Relaxed point defects in Ba2Ge5Si3O18 (P-6)

Each is one defect in a periodic cell, named by the atoms that it adds and removes. Nearby atoms may have rearranged, and its site needn't be the most stable one. Unless it was free, the lattice is the bulk crystal's, which may come from another functional.

Ge in place of one O atom (Ba6Ge16O53Si9, charge -3, atomic moments summing to 0.5 μB), loosely relaxed in r2SCAN:
84
Lattice="0 0 9.7628 10.0387 5.7958 0 0 11.5916 0" pbc="T T T"
Ge 6.27 5.939 0.014
Ge 9.398 11.699 0.02
O 8.262 13.107 0.028
O 1.038 6.7 0.072
Ge 8.052 8.65 0.09
Ge 5.596 8.834 0.088
O 7.764 10.503 0.068
Ge 2.963 11.686 0.059
Ge 5.058 14.006 0.059
O 7.857 6.659 0.191
O 4.923 7.134 0.161
O 5.666 4.896 1.314
O 1.605 4.005 1.448
O 2.652 8.379 1.359
O 4.949 9.819 1.445
O 8.122 15.585 1.366
O 9.21 8.465 1.48
O 5.85 13.92 1.63
O 2.633 11.171 1.75
O 9.408 11.278 1.758
Ba 3.252 5.911 2.143
Ba 9.918 5.811 2.383
Ba 6.798 11.536 2.448
Ge 0.075 3.947 2.515
Ge 3.355 9.665 2.513
Ge 6.623 15.403 2.489
O 7.397 5.323 3.358
O 4.123 8.188 3.39
O 0.815 2.475 3.533
O 1.02 5.219 3.569
O 1.743 9.595 3.572
O 7.536 14.164 3.565
O 5.136 3.871 3.659
O 8.609 9.743 3.673
O 4.146 10.765 3.871
Si 4.998 8.196 4.73
O 6.315 9.161 4.684
Si 0.5 6.028 4.844
Si 7.054 6.037 4.751
O 5.555 6.642 4.829
O 9.022 12.461 4.796
Si 1.615 2.386 4.928
Si 4.569 3.073 4.929
O 8.137 7.302 4.87
Si 7.939 8.96 4.889
O 4.77 13.038 4.907
Si 8.384 13.976 4.915
O 2.945 3.345 4.988
O 1.513 7.324 5.001
Si 1.291 8.942 4.963
O 2.21 12.413 4.989
O 9.676 15.003 5.013
Si 3.73 11.75 5.064
O 7.408 5.094 5.992
O 4.114 8.333 6.041
O 0.798 5.092 6.087
O 0.656 2.496 6.227
O 7.461 14.019 6.234
O 5.083 3.713 6.313
O 1.827 9.708 6.281
O 8.316 9.674 6.268
O 4.027 11.109 6.529
Ba 9.872 5.733 6.773
Ge 6.69 3.867 7.241
Ba 3.31 5.64 7.176
Ge 3.47 9.465 7.338
Ge 9.934 9.772 7.28
Ba 6.679 11.611 7.557
O 9.319 11.352 8.024
O 2.643 7.933 8.084
O 5.881 5.277 8.18
O 5.148 9.434 8.219
O 8.304 15.661 8.166
O 1.468 4.158 8.297
O 9.117 8.501 8.39
O 6.186 14.182 8.494
O 2.74 10.149 8.902
Ge 0.88 1.122 9.361
O 3.697 3.52 9.595
Ge 1.776 8.342 9.591
O 4.698 12.256 9.613
Ge 1.897 3.141 9.689
O 0.363 9.439 9.732
Ge 8.683 14.802 9.664
